Relaxed structures from a DFT study of the gas-phase abstraction AlF3 + SiH3 → AlF2 + SiH3F

They can include metastable forms and fragments. Learned potentials proposed many of the starting structures.

The reactants' complex (1 Al, 3 F, 3 H and 1 Si atoms, doublet), relaxed in ωB97X-D3(BJ):
8
pbc="F F F"
Al 0.887 0.799 -0.843
F 0.025 0.595 -2.235
F 2.226 -0.133 -0.589
F 0.719 2.206 0.004
Si -0.801 -0.718 0.76
H -2.125 -0.072 0.614
H -0.719 -2.076 0.176
H -0.212 -0.6 2.113
